Relaxed structures: Li4BaAs2

In Li4BaAs2, every As atom was replaced by P, Sb or Bi. Each began in the structure of Li4BaAs2, and the atoms and the lattice relaxed within its symmetry.

Li4BaAs2 (R-3m), relaxed in PBEsol (VASP):
{"group": "R-3m", "cell": {"a": 4.439, "c": 24.72}, "sites": [["As", "6c", 0, 0, 0.2436], ["Ba", "3a", 0, 0, 0], ["Li", "6c", 0, 0, 0.1382], ["Li", "6c", 0, 0, 0.435]]}

Li4BaSb2 (R-3m), held on the lattice of Li4BaAs2, relaxed in PBEsol (VASP):
{"group": "R-3m", "cell": {"a": 4.439, "c": 24.721}, "sites": [["Ba", "3a", 0, 0, 0], ["Li", "6c", 0, 0, 0.1365], ["Li", "6c", 0, 0, 0.4407], ["Sb", "6c", 0, 0, 0.2441]]}

Li4BaSb2 (R-3m), held on the lattice of Li4BaAs2, relaxed in r2SCAN (VASP):
{"group": "R-3m", "cell": {"a": 4.459, "c": 25.048}, "sites": [["Ba", "3a", 0, 0, 0], ["Li", "6c", 0, 0, 0.1368], ["Li", "6c", 0, 0, 0.4393], ["Sb", "6c", 0, 0, 0.243]]}
